Relaxed point defects in Ge2SnPbRb4 (I-4)

Each is one defect in a periodic cell, named by the atoms that it adds and removes. Nearby atoms may have rearranged, and its site needn't be the most stable one. Unless it was free, the lattice is the bulk crystal's, which may come from another functional.

Rb in place of one Ge atom (Ge15Pb8Rb33Sn8, charge -3), relaxed in r2SCAN+rVV10:
64
Lattice="-11.3693 0 0 0 -11.3693 0 0 0 18.5915" pbc="T T T"
Rb -10.158 -7.24 0.037
Ge -0.759 -10.169 0.85
Sn -4.966 -4.427 0.945
Sn -6.337 -7.044 0.997
Rb -10.55 -1.802 1.518
Rb -2.65 -7.285 2.218
Rb -2.938 -1.53 2.245
Rb -8.739 -9.634 2.362
Rb -8.384 -4.425 2.502
Pb -6.543 -1.294 3.52
Pb -4.981 -9.9 3.592
Ge -10.708 -6.76 3.806
Ge -0.594 -4.492 3.763
Rb -1.275 -9.835 4.487
Rb -4.205 -4.487 4.628
Rb -7.145 -6.912 4.866
Rb -10.092 -1.521 5.045
Ge -1.211 -6.315 5.486
Ge -10.296 -5.029 5.657
Pb -4.357 -0.704 5.731
Pb -7.073 -10.61 5.761
Rb -4.049 -8.379 6.957
Rb -7.215 -2.999 6.994
Rb -9.847 -8.383 7.053
Rb -1.657 -3.024 7.07
Sn -1.268 -10.671 8.241
Ge -6.778 -6.366 8.439
Ge -4.575 -5.022 8.406
Sn -10.035 -0.712 8.444
Rb -1.479 -6.88 9.125
Rb -9.838 -4.448 9.209
Rb -6.971 -9.877 9.424
Rb -4.445 -1.476 9.438
Ge -4.976 -6.792 10.223
Ge -6.34 -4.586 10.238
Sn -0.752 -1.297 10.411
Sn -10.734 -10.039 10.464
Rb -3.055 -9.745 11.547
Rb -8.328 -1.605 11.613
Rb -8.353 -7.299 11.673
Rb -3.007 -4.049 11.656
Pb -0.677 -7.057 12.704
Pb -10.684 -4.229 12.757
Ge -6.403 -10.265 12.995
Ge -4.978 -1.073 13.012
Rb -4.489 -7.206 13.843
Rb -6.86 -4.193 13.904
Rb -9.901 -10.172 14.107
Rb -1.484 -1.111 14.083
Ge -4.609 -10.668 14.83
Ge -6.796 -0.688 14.782
Pb -1.394 -4.988 14.908
Pb -10.011 -6.371 14.953
Rb -1.608 -8.709 16.136
Rb -9.792 -2.647 16.13
Rb -3.987 -2.611 16.34
Rb -7.382 -8.763 16.368
Sn -4.409 -6.424 17.444
Ge -10.306 -10.69 17.649
Sn -7.093 -4.974 17.564
Ge -1.174 -0.6 17.6
Rb -6.996 -1.183 18.342
Rb -4.117 -10.065 18.408
Rb -1.332 -4.502 18.544

Rb in place of one Ge atom (Ge15Pb8Rb33Sn8, charge +2, atomic moments summing to 0.4 μB), relaxed in r2SCAN+rVV10:
64
Lattice="-11.3693 0 0 0 -11.3693 0 0 0 18.5915" pbc="T T T"
Rb -10.157 -7.15 0.101
Ge -0.696 -10.288 0.887
Sn -6.36 -6.979 1.025
Sn -4.974 -4.38 0.997
Rb -10.284 -1.86 1.57
Rb -2.694 -7.194 2.252
Rb -2.949 -1.572 2.31
Rb -8.689 -9.523 2.406
Rb -8.272 -4.437 2.671
Pb -5.065 -9.966 3.499
Pb -6.629 -1.262 3.456
Ge -0.549 -4.449 3.627
Ge -10.674 -6.744 3.746
Rb -1.313 -9.776 4.521
Rb -4.176 -4.46 4.705
Rb -7.1 -6.934 4.931
Rb -10.251 -1.399 5.123
Ge -1.149 -6.214 5.433
Ge -10.273 -4.974 5.562
Pb -4.453 -0.748 5.66
Pb -7.105 -10.605 5.751
Rb -4.062 -8.4 6.952
Rb -7.26 -3.02 6.978
Rb -9.824 -8.317 7.081
Rb -1.678 -3.035 7.113
Sn -1.204 -10.719 8.182
Ge -4.6 -5.027 8.334
Ge -6.797 -6.385 8.402
Sn -9.973 -0.729 8.482
Rb -1.489 -6.881 9.111
Rb -9.851 -4.471 9.168
Rb -6.934 -9.878 9.444
Rb -4.482 -1.478 9.414
Ge -4.973 -6.805 10.159
Ge -6.342 -4.607 10.193
Sn -10.739 -10.034 10.414
Sn -0.732 -1.286 10.399
Rb -3.041 -9.774 11.497
Rb -8.328 -7.297 11.638
Rb -3.024 -4.068 11.614
Rb -8.284 -1.644 11.601
Pb -0.688 -7.063 12.745
Pb -10.639 -4.359 12.752
Ge -6.339 -10.269 13.037
Ge -4.956 -1.084 13.051
Rb -4.486 -7.201 13.708
Rb -6.819 -4.251 13.857
Rb -9.855 -10.171 13.986
Rb -1.483 -1.15 13.996
Ge -6.79 -0.692 14.807
Ge -4.597 -10.692 14.897
Pb -1.377 -4.935 14.918
Pb -10.049 -6.423 15.034
Rb -9.706 -2.684 15.957
Rb -1.747 -8.563 16.084
Rb -4.079 -2.678 16.225
Rb -7.314 -8.681 16.278
Sn -4.576 -6.299 17.379
Ge -10.352 -10.769 17.628
Ge -1.063 -0.638 17.65
Sn -7.149 -4.872 17.656
Rb -6.915 -1.127 18.287
Rb -4.148 -9.968 18.453
Rb -1.423 -4.348 18.491

Rb in place of one Ge atom (Ge15Pb8Rb33Sn8, charge -2, atomic moments summing to 0.4 μB), relaxed in r2SCAN+rVV10:
64
Lattice="-11.3693 0 0 0 -11.3693 0 0 0 18.5915" pbc="T T T"
Rb -10.162 -7.227 0.038
Ge -0.755 -10.181 0.85
Sn -6.342 -7.04 1.009
Sn -4.965 -4.423 0.963
Rb -10.531 -1.791 1.531
Rb -2.658 -7.287 2.223
Rb -2.924 -1.537 2.241
Rb -8.738 -9.622 2.362
Rb -8.382 -4.417 2.504
Pb -6.547 -1.307 3.528
Pb -5.019 -9.932 3.565
Ge -0.583 -4.481 3.748
Ge -10.695 -6.75 3.797
Rb -1.285 -9.827 4.487
Rb -4.193 -4.48 4.639
Rb -7.139 -6.914 4.864
Rb -10.112 -1.493 5.046
Ge -1.184 -6.294 5.49
Ge -10.284 -5.015 5.646
Pb -4.364 -0.712 5.724
Pb -7.076 -10.618 5.774
Rb -4.045 -8.383 6.935
Rb -9.847 -8.371 7.046
Rb -7.224 -3.01 6.991
Rb -1.659 -3.027 7.076
Sn -1.265 -10.675 8.238
Ge -6.782 -6.376 8.432
Ge -4.58 -5.027 8.39
Sn -10.046 -0.733 8.451
Rb -1.482 -6.883 9.118
Rb -9.837 -4.451 9.194
Rb -6.962 -9.868 9.433
Rb -4.458 -1.477 9.436
Ge -4.976 -6.799 10.212
Ge -6.338 -4.595 10.228
Sn -0.761 -1.282 10.431
Sn -10.722 -10.052 10.455
Rb -3.055 -9.74 11.549
Rb -8.328 -1.614 11.62
Rb -8.347 -7.297 11.676
Rb -3.02 -4.052 11.66
Pb -0.686 -7.047 12.71
Pb -10.694 -4.261 12.742
Ge -6.404 -10.266 12.99
Ge -4.978 -1.073 13.005
Rb -4.493 -7.204 13.841
Rb -6.853 -4.201 13.905
Rb -9.9 -10.165 14.111
Rb -1.496 -1.127 14.087
Ge -4.615 -10.667 14.826
Ge -6.789 -0.688 14.782
Pb -1.395 -4.984 14.918
Pb -10.022 -6.379 14.962
Rb -9.789 -2.647 16.118
Rb -1.609 -8.707 16.15
Rb -3.994 -2.615 16.343
Rb -7.369 -8.757 16.372
Sn -4.43 -6.41 17.445
Sn -7.081 -4.967 17.573
Ge -1.16 -0.605 17.605
Ge -10.284 -10.705 17.672
Rb -6.992 -1.177 18.337
Rb -4.116 -10.063 18.404
Rb -1.324 -4.482 18.547

Pb in place of one Rb atom (Ge16Pb9Rb31Sn8, charge +1), relaxed in r2SCAN+rVV10:
64
Lattice="-11.3693 0 0 0 -11.3693 0 0 0 18.5915" pbc="T T T"
Rb -10.126 -7.279 0.194
Rb -1.271 -4.3 0.315
Ge -0.722 -10.479 0.813
Ge -10.648 -1.25 0.752
Sn -6.359 -7.051 1.037
Sn -5.001 -4.442 1.028
Rb -8.708 -4.136 2.18
Rb -8.615 -9.89 2.258
Rb -2.682 -7.34 2.324
Rb -2.719 -1.669 2.358
Pb -6.385 -1.38 3.426
Pb -4.959 -10.015 3.521
Ge -10.709 -6.792 3.758
Ge -0.707 -4.582 3.81
Rb -10.167 -1.532 4.533
Rb -1.178 -9.911 4.577
Rb -7.201 -6.903 4.716
Rb -4.226 -4.526 4.756
Ge -1.108 -6.384 5.588
Ge -10.275 -5.028 5.585
Pb -7.067 -10.685 5.689
Pb -4.347 -0.758 5.7
Rb -4.091 -8.355 6.909
Rb -7.302 -3.016 6.894
Rb -9.747 -8.332 7.057
Rb -1.605 -3.008 7.053
Sn -1.273 -10.618 8.271
Sn -10.05 -0.654 8.263
Ge -6.773 -6.338 8.413
Ge -4.598 -4.95 8.405
Rb -1.492 -6.862 9.171
Rb -9.87 -4.428 9.235
Rb -6.896 -9.836 9.37
Rb -4.45 -1.425 9.353
Ge -4.977 -6.742 10.215
Ge -6.374 -4.553 10.234
Sn -0.691 -1.278 10.337
Sn -10.658 -10.051 10.408
Rb -3.007 -9.628 11.508
Rb -8.254 -1.514 11.536
Rb -8.277 -7.271 11.732
Rb -3.082 -3.96 11.658
Ge -6.31 -10.156 13.01
Pb -0.649 -6.845 12.951
Pb -10.601 -4.116 13.007
Ge -4.93 -0.979 12.974
Rb -4.525 -7.03 13.876
Rb -1.504 -1.025 13.887
Rb -6.958 -3.949 13.956
Rb -9.788 -10.321 14.099
Ge -4.453 -10.545 14.747
Ge -6.625 -0.556 14.841
Pb -9.966 -6.204 15.23
Pb -1.432 -4.848 15.159
Rb -1.593 -8.746 16.207
Pb -10.445 -2.911 16.16
Rb -7.225 -8.734 16.342
Rb -4.073 -2.582 16.362
Sn -6.883 -5.125 17.433
Ge -1.051 -0.827 17.488
Ge -10.25 -10.791 17.622
Sn -4.269 -6.496 17.606
Rb -7.369 -1.507 18.14
Rb -4.267 -10.276 18.455

Pb in place of one Rb atom (Ge16Pb9Rb31Sn8, charge -1, atomic moments summing to 0.8 μB), relaxed in r2SCAN+rVV10:
64
Lattice="-11.3693 0 0 0 -11.3693 0 0 0 18.5915" pbc="T T T"
Rb -10.158 -7.046 0.086
Rb -1.148 -4.06 0.133
Ge -0.858 -10.083 0.927
Sn -4.969 -4.362 1.008
Sn -6.325 -6.976 1.082
Ge -10.816 -0.879 1.095
Rb -8.702 -4.042 2.193
Rb -8.678 -9.707 2.312
Rb -2.628 -7.249 2.269
Rb -2.716 -1.57 2.334
Pb -6.401 -1.303 3.42
Pb -4.962 -9.96 3.561
Ge -10.645 -6.744 3.77
Ge -0.658 -4.549 3.785
Rb -1.178 -9.865 4.524
Rb -10.162 -1.469 4.594
Rb -7.172 -6.863 4.739
Rb -4.182 -4.497 4.691
Ge -1.075 -6.353 5.566
Ge -10.253 -4.976 5.601
Pb -7.07 -10.652 5.715
Pb -4.354 -0.746 5.717
Rb -4.065 -8.382 6.914
Rb -7.294 -3.006 6.893
Rb -1.604 -3 7.05
Rb -9.754 -8.35 7.068
Sn -1.229 -10.648 8.274
Sn -10.04 -0.742 8.299
Ge -6.795 -6.372 8.385
Ge -4.603 -5.004 8.358
Rb -1.505 -6.907 9.135
Rb -9.863 -4.469 9.205
Rb -6.902 -9.899 9.395
Rb -4.442 -1.487 9.405
Ge -4.986 -6.798 10.165
Ge -6.366 -4.603 10.204
Sn -10.635 -10.1 10.438
Sn -0.698 -1.307 10.379
Rb -3.006 -9.758 11.529
Rb -8.311 -1.585 11.645
Rb -8.302 -7.365 11.688
Rb -3.041 -4.075 11.654
Pb -0.674 -7.221 12.76
Pb -10.671 -4.342 12.809
Ge -6.307 -10.233 13.016
Ge -4.912 -1.061 13.025
Rb -4.529 -7.084 13.852
Rb -7.006 -4.031 13.968
Rb -1.414 -1.224 14.1
Rb -9.822 -10.443 14.258
Ge -4.431 -10.581 14.743
Ge -6.605 -0.594 14.883
Pb -9.975 -6.472 15.006
Pb -1.456 -5.054 14.983
Pb -10.272 -3.39 15.847
Rb -1.648 -8.725 16.223
Rb -7.208 -8.726 16.378
Rb -4.029 -2.604 16.382
Sn -6.88 -5.097 17.451
Sn -4.246 -6.448 17.622
Ge -1.078 -0.613 17.733
Ge -10.346 -10.532 17.834
Rb -7.788 -1.567 17.994
Rb -4.353 -10.274 18.466

Pb in place of one Rb atom (Ge16Pb9Rb31Sn8, charge -3), relaxed in r2SCAN+rVV10:
64
Lattice="-11.3693 0 0 0 -11.3693 0 0 0 18.5915" pbc="T T T"
Rb -10.162 -7.259 0.012
Rb -1.253 -4.244 0.197
Sn -6.494 -7.07 0.937
Ge -0.729 -10.298 0.988
Sn -5.074 -4.477 1.031
Ge -10.773 -1.155 1.146
Rb -2.736 -7.32 2.226
Rb -8.758 -4.101 2.257
Rb -8.722 -9.8 2.366
Rb -2.804 -1.669 2.372
Pb -4.988 -10.05 3.507
Pb -6.501 -1.406 3.592
Ge -10.731 -6.8 3.703
Ge -0.736 -4.6 3.785
Rb -1.216 -9.924 4.472
Rb -7.207 -6.891 4.676
Rb -10.233 -1.553 4.689
Rb -4.226 -4.508 4.763
Ge -1.166 -6.461 5.49
Ge -10.338 -5.078 5.595
Pb -7.062 -10.644 5.754
Pb -4.325 -0.724 5.773
Rb -4.047 -8.399 6.917
Rb -9.759 -8.366 7.015
Rb -7.27 -3.026 6.988
Rb -1.593 -3.081 7.116
Sn -1.271 -10.766 8.009
Sn -9.981 -0.695 8.269
Ge -6.698 -6.361 8.351
Ge -4.488 -5.005 8.381
Rb -1.413 -6.914 9.062
Rb -9.778 -4.328 9.327
Rb -6.912 -9.879 9.466
Rb -4.447 -1.463 9.518
Sn -10.693 -9.863 10.229
Ge -4.904 -6.806 10.167
Ge -6.269 -4.606 10.18
Sn -0.688 -1.171 10.315
Rb -2.829 -9.784 11.604
Rb -8.325 -7.28 11.602
Rb -2.887 -3.992 11.698
Rb -8.732 -1.009 12.106
Pb -0.864 -6.847 12.683
Pb -10.573 -4.182 12.891
Ge -6.099 -10.396 13.03
Ge -4.701 -1.207 13.121
Pb -10.639 -9.353 13.431
Rb -6.829 -4.125 13.711
Rb -4.461 -7.24 13.87
Rb -1.18 -1.064 14.174
Ge -4.326 -10.736 14.855
Ge -6.526 -0.745 14.882
Pb -9.897 -6.44 14.97
Pb -1.232 -4.929 15.125
Rb -7.7 -9.085 15.94
Rb -1.501 -8.802 16.21
Rb -9.705 -2.622 16.24
Rb -3.959 -2.736 16.331
Sn -7.048 -5.058 17.415
Sn -4.446 -6.451 17.493
Ge -10.314 -10.844 17.813
Ge -1.138 -0.782 17.857
Rb -4.242 -10.134 18.362
Rb -7.164 -1.274 18.498

Pb in place of one Rb atom (Ge16Pb9Rb31Sn8, charge -2, atomic moments summing to 0.4 μB), relaxed in r2SCAN+rVV10:
64
Lattice="-11.3693 0 0 0 -11.3693 0 0 0 18.5915" pbc="T T T"
Rb -10.162 -7.258 0.002
Rb -1.255 -4.245 0.191
Sn -6.493 -7.074 0.949
Ge -0.733 -10.308 0.984
Sn -5.069 -4.484 1.046
Ge -10.751 -1.153 1.109
Rb -2.726 -7.334 2.23
Rb -8.764 -4.106 2.238
Rb -8.732 -9.798 2.361
Rb -2.775 -1.665 2.369
Pb -5.005 -10.064 3.503
Pb -6.466 -1.407 3.589
Ge -10.717 -6.792 3.705
Ge -0.733 -4.597 3.774
Rb -1.211 -9.922 4.498
Rb -7.199 -6.888 4.676
Rb -10.22 -1.544 4.665
Rb -4.214 -4.51 4.759
Ge -1.153 -6.447 5.496
Ge -10.338 -5.061 5.589
Pb -7.064 -10.653 5.759
Pb -4.331 -0.724 5.775
Rb -4.055 -8.394 6.91
Rb -9.746 -8.345 7.023
Rb -7.278 -3.032 6.982
Rb -1.595 -3.058 7.108
Sn -1.274 -10.713 8.086
Ge -6.705 -6.364 8.344
Sn -9.991 -0.695 8.274
Ge -4.496 -5.004 8.367
Rb -1.424 -6.896 9.071
Rb -9.776 -4.336 9.325
Rb -6.89 -9.884 9.465
Rb -4.468 -1.466 9.527
Sn -10.689 -9.903 10.242
Ge -4.911 -6.801 10.16
Ge -6.276 -4.603 10.168
Sn -0.691 -1.196 10.314
Rb -2.853 -9.784 11.609
Rb -8.29 -7.302 11.622
Rb -2.909 -3.993 11.7
Rb -8.701 -1.033 12.097
Pb -0.872 -6.833 12.68
Pb -10.584 -4.171 12.889
Ge -6.103 -10.392 13.039
Ge -4.712 -1.202 13.125
Pb -10.688 -9.396 13.434
Rb -6.83 -4.116 13.711
Rb -4.475 -7.234 13.884
Rb -1.188 -1.063 14.163
Ge -4.328 -10.732 14.858
Pb -9.907 -6.455 14.917
Ge -6.524 -0.742 14.894
Pb -1.233 -4.951 15.122
Rb -7.687 -9.075 15.945
Rb -1.517 -8.799 16.208
Rb -9.697 -2.601 16.232
Rb -3.96 -2.734 16.335
Sn -7.021 -5.048 17.437
Sn -4.437 -6.463 17.518
Ge -10.319 -10.824 17.799
Ge -1.132 -0.783 17.84
Rb -4.252 -10.154 18.36
Rb -7.164 -1.277 18.501

Sn in place of one Rb atom (Ge16Pb8Rb31Sn9, charge +1), loosely relaxed in r2SCAN+rVV10:
64
Lattice="-11.3693 0 0 0 -11.3693 0 0 0 18.5915" pbc="T T T"
Rb -10.103 -7.27 0.231
Rb -1.199 -4.267 0.293
Ge -0.812 -10.444 0.817
Ge -10.674 -1.16 0.851
Sn -6.307 -7.055 1.047
Sn -4.97 -4.435 1.003
Rb -8.674 -4.135 2.184
Rb -8.594 -9.894 2.272
Rb -2.643 -7.367 2.312
Rb -2.709 -1.679 2.359
Pb -6.366 -1.384 3.418
Pb -4.948 -10.018 3.538
Ge -10.685 -6.798 3.773
Ge -0.691 -4.595 3.807
Rb -10.155 -1.54 4.534
Rb -1.163 -9.931 4.581
Rb -7.193 -6.924 4.721
Rb -4.213 -4.549 4.737
Ge -1.095 -6.392 5.59
Ge -10.265 -5.027 5.594
Pb -7.056 -10.705 5.703
Pb -4.33 -0.772 5.696
Rb -4.082 -8.358 6.907
Rb -7.292 -3.015 6.882
Rb -1.599 -3.004 7.045
Rb -9.742 -8.336 7.065
Sn -1.27 -10.606 8.292
Sn -10.05 -0.641 8.27
Ge -6.77 -6.337 8.416
Ge -4.603 -4.942 8.41
Rb -1.493 -6.842 9.171
Rb -9.857 -4.414 9.203
Rb -4.453 -1.404 9.337
Rb -6.894 -9.821 9.371
Ge -4.979 -6.731 10.224
Ge -6.383 -4.548 10.237
Sn -0.69 -1.279 10.344
Sn -10.656 -10.05 10.436
Rb -3.019 -9.605 11.497
Rb -8.246 -1.497 11.527
Rb -3.127 -3.925 11.648
Rb -8.275 -7.275 11.743
Pb -10.633 -4.139 12.949
Ge -6.326 -10.131 13.012
Pb -0.669 -6.869 12.977
Ge -4.934 -0.945 12.953
Rb -4.56 -6.997 13.894
Rb -1.525 -0.995 13.882
Rb -7.009 -3.89 13.977
Rb -9.785 -10.437 14.187
Ge -4.436 -10.505 14.715
Ge -6.583 -0.527 14.854
Pb -1.512 -4.849 15.119
Pb -10.001 -6.164 15.265
Sn -10.532 -3.042 15.939
Rb -1.599 -8.779 16.24
Rb -7.222 -8.742 16.365
Rb -4.059 -2.53 16.399
Sn -6.813 -5.175 17.397
Ge -0.943 -0.848 17.464
Sn -4.201 -6.521 17.628
Ge -10.253 -10.703 17.722
Rb -7.564 -1.62 18.004
Rb -4.33 -10.337 18.462

Sn in place of one Rb atom (Ge16Pb8Rb31Sn9, charge -1), relaxed in r2SCAN+rVV10:
64
Lattice="-11.3693 0 0 0 -11.3693 0 0 0 18.5915" pbc="T T T"
Rb -1.24 -4.229 0.187
Ge -0.707 -10.319 1.015
Sn -6.464 -7.06 0.973
Sn -5.048 -4.467 1.042
Ge -10.688 -1.148 1.066
Rb -2.678 -7.324 2.239
Rb -8.727 -4.095 2.238
Rb -8.709 -9.766 2.362
Rb -2.731 -1.639 2.386
Pb -4.993 -10.033 3.525
Pb -6.416 -1.389 3.595
Ge -10.683 -6.748 3.74
Ge -0.71 -4.56 3.768
Rb -1.195 -9.866 4.545
Rb -10.18 -1.481 4.64
Rb -7.177 -6.857 4.687
Rb -4.201 -4.491 4.735
Ge -1.127 -6.382 5.521
Ge -10.316 -4.989 5.595
Pb -7.061 -10.634 5.76
Pb -4.325 -0.695 5.798
Rb -4.082 -8.352 6.898
Rb -9.733 -8.281 7.042
Rb -7.286 -3.014 6.967
Rb -1.617 -3.016 7.078
Sn -1.33 -10.632 8.193
Ge -4.543 -5 8.35
Ge -6.74 -6.372 8.362
Sn -10.005 -0.621 8.361
Rb -1.476 -6.839 9.051
Rb -9.79 -4.332 9.321
Rb -6.851 -9.901 9.465
Rb -4.521 -1.488 9.536
Ge -4.932 -6.783 10.169
Ge -6.31 -4.595 10.166
Sn -10.747 -9.872 10.294
Sn -0.732 -1.193 10.316
Rb -2.953 -9.78 11.623
Rb -8.242 -7.337 11.622
Rb -2.965 -4.002 11.714
Rb -8.732 -1.033 12.12
Pb -0.912 -6.837 12.629
Pb -10.607 -4.187 12.879
Ge -6.136 -10.412 13.055
Ge -4.748 -1.217 13.124
Sn -10.8 -9.413 13.311
Rb -6.849 -4.131 13.696
Rb -4.524 -7.248 13.939
Rb -1.223 -1.078 14.166
Pb -9.926 -6.517 14.807
Ge -4.366 -10.755 14.876
Ge -6.546 -0.777 14.902
Pb -1.234 -5.036 15.12
Rb -7.73 -9.111 15.913
Rb -1.507 -8.844 16.179
Rb -9.686 -2.572 16.216
Rb -3.957 -2.745 16.336
Sn -6.979 -5.052 17.436
Sn -4.398 -6.473 17.551
Ge -10.307 -10.78 17.801
Ge -1.107 -0.769 17.838
Rb -4.243 -10.156 18.385
Rb -7.138 -1.269 18.514
Rb -10.144 -7.227 18.576

Sn in place of one Rb atom (Ge16Pb8Rb31Sn9, charge -3), relaxed in r2SCAN+rVV10:
64
Lattice="-11.3693 0 0 0 -11.3693 0 0 0 18.5915" pbc="T T T"
Rb -10.154 -7.263 0.002
Rb -1.259 -4.25 0.208
Sn -6.489 -7.069 0.943
Ge -0.729 -10.303 0.985
Sn -5.075 -4.474 1.035
Ge -10.773 -1.161 1.147
Rb -2.736 -7.325 2.23
Rb -8.755 -4.098 2.258
Rb -8.721 -9.801 2.365
Rb -2.797 -1.666 2.379
Pb -4.987 -10.06 3.509
Pb -6.503 -1.403 3.591
Ge -10.728 -6.799 3.691
Ge -0.731 -4.598 3.78
Rb -1.21 -9.921 4.463
Rb -7.204 -6.896 4.682
Rb -10.237 -1.552 4.7
Rb -4.223 -4.505 4.766
Ge -1.161 -6.462 5.481
Ge -10.336 -5.082 5.59
Pb -7.067 -10.645 5.754
Pb -4.323 -0.726 5.78
Rb -4.044 -8.409 6.913
Rb -9.761 -8.367 7.034
Rb -7.272 -3.026 6.986
Rb -1.587 -3.084 7.123
Sn -1.266 -10.777 7.977
Ge -6.697 -6.365 8.349
Sn -9.977 -0.682 8.278
Ge -4.485 -5.011 8.375
Rb -1.41 -6.913 9.047
Rb -9.768 -4.301 9.346
Rb -6.918 -9.889 9.466
Rb -4.455 -1.463 9.521
Ge -4.899 -6.812 10.163
Ge -6.261 -4.611 10.178
Sn -10.72 -9.847 10.272
Sn -0.697 -1.151 10.304
Rb -2.835 -9.775 11.602
Rb -8.313 -7.274 11.587
Rb -2.876 -3.991 11.699
Rb -8.792 -0.953 12.175
Pb -0.879 -6.839 12.657
Pb -10.574 -4.179 12.899
Ge -6.082 -10.415 13.023
Ge -4.675 -1.215 13.131
Sn -10.687 -9.276 13.398
Rb -6.838 -4.111 13.697
Rb -4.475 -7.238 13.885
Rb -1.148 -1.031 14.172
Ge -4.32 -10.736 14.861
Pb -9.901 -6.468 14.945
Ge -6.505 -0.759 14.883
Pb -1.227 -4.944 15.132
Rb -7.755 -9.129 15.895
Rb -1.49 -8.814 16.21
Rb -3.943 -2.742 16.329
Rb -9.71 -2.649 16.26
Sn -7.034 -5.065 17.412
Sn -4.434 -6.453 17.508
Ge -10.311 -10.857 17.819
Ge -1.138 -0.789 17.856
Rb -4.244 -10.132 18.357
Rb -7.155 -1.277 18.491

Sn in place of one Rb atom (Ge16Pb8Rb31Sn9, charge -2, atomic moments summing to 0.5 μB), relaxed in r2SCAN+rVV10:
64
Lattice="-11.3693 0 0 0 -11.3693 0 0 0 18.5915" pbc="T T T"
Rb -1.245 -4.225 0.192
Ge -0.705 -10.315 1.021
Sn -6.468 -7.06 0.971
Sn -5.049 -4.467 1.047
Ge -10.714 -1.157 1.101
Rb -2.688 -7.324 2.24
Rb -8.731 -4.096 2.239
Rb -8.711 -9.773 2.366
Rb -2.744 -1.645 2.393
Pb -4.984 -10.036 3.516
Pb -6.439 -1.383 3.582
Ge -10.698 -6.766 3.719
Ge -0.713 -4.57 3.77
Rb -1.189 -9.885 4.536
Rb -10.19 -1.51 4.634
Rb -7.183 -6.865 4.691
Rb -4.198 -4.486 4.757
Ge -1.131 -6.404 5.51
Ge -10.316 -5.018 5.586
Pb -7.064 -10.634 5.749
Pb -4.326 -0.696 5.792
Rb -4.068 -8.363 6.915
Rb -7.297 -3.007 6.97
Rb -9.739 -8.313 7.053
Rb -1.595 -3.016 7.104
Sn -1.307 -10.654 8.125
Sn -10.032 -0.658 8.256
Ge -6.735 -6.362 8.356
Ge -4.531 -4.993 8.363
Rb -1.449 -6.854 9.065
Rb -9.8 -4.304 9.323
Rb -6.901 -9.898 9.461
Rb -4.481 -1.473 9.536
Ge -4.935 -6.784 10.169
Ge -6.31 -4.592 10.167
Sn -10.709 -9.866 10.278
Sn -0.711 -1.174 10.31
Rb -2.894 -9.784 11.615
Rb -8.292 -7.323 11.611
Rb -2.938 -3.992 11.704
Rb -8.768 -0.998 12.13
Pb -0.921 -6.835 12.662
Pb -10.611 -4.182 12.884
Ge -6.121 -10.414 13.047
Ge -4.729 -1.218 13.126
Sn -10.784 -9.354 13.369
Rb -6.861 -4.129 13.688
Rb -4.508 -7.249 13.923
Rb -1.193 -1.055 14.16
Ge -4.355 -10.755 14.875
Pb -9.938 -6.5 14.874
Ge -6.542 -0.774 14.893
Pb -1.241 -4.973 15.134
Rb -7.764 -9.125 15.894
Rb -1.504 -8.831 16.202
Rb -9.696 -2.599 16.227
Rb -3.955 -2.744 16.332
Sn -6.986 -5.056 17.432
Sn -4.401 -6.467 17.547
Ge -10.305 -10.809 17.816
Ge -1.115 -0.772 17.854
Rb -4.239 -10.149 18.378
Rb -7.145 -1.27 18.497
Rb -10.146 -7.235 18.581

Ge in place of one Rb atom (Ge17Pb8Rb31Sn8, charge +1), relaxed in r2SCAN+rVV10:
64
Lattice="-11.3693 0 0 0 -11.3693 0 0 0 18.5915" pbc="T T T"
Rb -0.994 -4.011 0.047
Rb -10.082 -7.088 0.285
Ge -0.896 -10.073 0.919
Sn -4.94 -4.346 0.982
Sn -6.208 -6.991 1.097
Ge -10.793 -0.798 1.114
Rb -8.514 -9.795 2.318
Rb -2.568 -7.213 2.273
Rb -8.555 -3.995 2.279
Rb -2.631 -1.618 2.384
Pb -6.272 -1.285 3.431
Pb -4.856 -9.934 3.63
Ge -0.568 -4.559 3.744
Ge -10.565 -6.762 3.817
Rb -1.104 -9.84 4.538
Rb -10.098 -1.428 4.628
Rb -4.106 -4.512 4.695
Rb -7.092 -6.894 4.764
Ge -0.99 -6.304 5.596
Ge -10.16 -4.935 5.564
Pb -4.236 -0.733 5.734
Pb -6.972 -10.672 5.758
Rb -3.994 -8.348 6.944
Rb -7.196 -2.983 6.856
Rb -9.71 -8.34 7.069
Rb -1.545 -2.991 7.057
Sn -1.229 -10.639 8.332
Ge -6.728 -6.38 8.419
Ge -4.582 -4.961 8.416
Sn -10.013 -0.657 8.375
Rb -9.77 -4.407 9.03
Rb -1.462 -6.824 9.18
Rb -4.458 -1.44 9.341
Rb -6.871 -9.884 9.382
Ge -4.942 -6.753 10.232
Ge -6.378 -4.587 10.241
Sn -0.688 -1.28 10.446
Sn -10.651 -10.05 10.515
Rb -3.086 -9.768 11.486
Rb -8.309 -1.572 11.622
Rb -8.22 -7.371 11.656
Rb -3.205 -3.913 11.663
Pb -10.768 -4.5 12.567
Pb -0.779 -7.218 12.929
Ge -6.347 -10.203 13.01
Ge -4.954 -1.026 12.996
Rb -4.636 -7.108 13.874
Rb -7.043 -4.003 13.966
Rb -1.474 -1.125 14.157
Rb -9.826 -10.387 14.264
Ge -4.496 -10.577 14.757
Ge -6.661 -0.581 14.842
Pb -1.579 -5.023 14.961
Pb -10.078 -6.446 15.1
Ge -10.508 -3.642 15.216
Rb -1.777 -8.816 16.313
Rb -7.211 -8.793 16.484
Rb -4.143 -2.488 16.472
Sn -6.864 -5.14 17.464
Rb -8.339 -1.835 17.546
Sn -4.22 -6.424 17.569
Ge -1.056 -0.596 17.735
Ge -10.363 -10.449 17.837
Rb -4.453 -10.403 18.579
